Relaxed crystal structures

Zr3Co3Ga3H2 (P-62m), relaxed in r2SCAN:
{"group": "P-62m", "cell": {"a": 7.022, "c": 3.348}, "sites": [["Zr", "3f", 0.3945, 0, 0], ["Co", "1a", 0, 0, 0], ["Co", "2d", "1/3", "2/3", 0.5], ["Ga", "3g", 0.7328, 0, 0.5], ["H", "2c", "1/3", "2/3", 0]]}

Y2Co15Ga2 (R-3m), relaxed in r2SCAN:
{"group": "R-3m", "cell": {"a": 8.34, "c": 12.186}, "sites": [["Y", "6c", 0, 0, 0.3515], ["Ga", "6c", 0, 0, 0.1055], ["Co", "9d", 0.5, 0, 0.5], ["Co", "18f", 0.2862, 0, 0], ["Co", "18h", 0.498, 0.502, 0.1493]]}

Mn2Co4GaSi (P4/mmm), relaxed in r2SCAN:
{"group": "P4/mmm", "cell": {"a": 3.971, "c": 5.646}, "sites": [["Ga", "1a", 0, 0, 0], ["Si", "1d", 0.5, 0.5, 0.5], ["Mn", "1b", 0, 0, 0.5], ["Mn", "1c", 0.5, 0.5, 0], ["Co", "4i", 0, 0.5, 0.2602]]}

Co6ZnGa (Fm-3m), relaxed in r2SCAN:
{"group": "Fm-3m", "cell": {"a": 7.169}, "sites": [["Ga", "4a", 0, 0, 0], ["Zn", "4b", 0.5, 0.5, 0.5], ["Co", "24d", 0, 0.25, 0.25]]}

Mn2Co4GaAs (P4/mmm), relaxed in r2SCAN:
{"group": "P4/mmm", "cell": {"a": 4.026, "c": 5.691}, "sites": [["Ga", "1a", 0, 0, 0], ["As", "1d", 0.5, 0.5, 0.5], ["Mn", "1b", 0, 0, 0.5], ["Mn", "1c", 0.5, 0.5, 0], ["Co", "4i", 0, 0.5, 0.2556]]}

Mn2Co4GaP (P4/mmm), relaxed in r2SCAN:
{"group": "P4/mmm", "cell": {"a": 3.957, "c": 5.666}, "sites": [["Ga", "1a", 0, 0, 0], ["P", "1d", 0.5, 0.5, 0.5], ["Mn", "1b", 0, 0, 0.5], ["Mn", "1c", 0.5, 0.5, 0], ["Co", "4i", 0, 0.5, 0.2644]]}

Mn2Co4GaSb (P4/mmm), relaxed in r2SCAN:
{"group": "P4/mmm", "cell": {"a": 4.118, "c": 5.815}, "sites": [["Ga", "1a", 0, 0, 0], ["Sb", "1d", 0.5, 0.5, 0.5], ["Mn", "1b", 0, 0, 0.5], ["Mn", "1c", 0.5, 0.5, 0], ["Co", "4i", 0, 0.5, 0.2421]]}

Co3Pt4Ga (P4/mmm), relaxed in r2SCAN:
{"group": "P4/mmm", "cell": {"a": 5.497, "c": 3.635}, "sites": [["Ga", "1a", 0, 0, 0], ["Co", "1c", 0.5, 0.5, 0], ["Co", "2f", 0, 0.5, 0], ["Pt", "4k", 0.2512, 0.2512, 0.5]]}

Mn2Co4GaP (I41/amd), relaxed in r2SCAN:
{"group": "I4_1/amd", "origin": 1, "cell": {"a": 5.629, "c": 11.187}, "sites": [["Ga", "4a", 0, 0, 0], ["P", "4b", 0, 0, 0.5], ["Mn", "8e", 0, 0, 0.2427], ["Co", "16f", 0.2679, 0.25, 0.125]]}

Mn2Co4GaP (R-3m), relaxed in r2SCAN:
{"group": "R-3m", "cell": {"a": 3.979, "c": 19.397}, "sites": [["Ga", "3a", 0, 0, 0], ["P", "3b", 0, 0, 0.5], ["Mn", "6c", 0, 0, 0.2525], ["Co", "6c", 0, 0, 0.1291], ["Co", "6c", 0, 0, 0.3804]]}
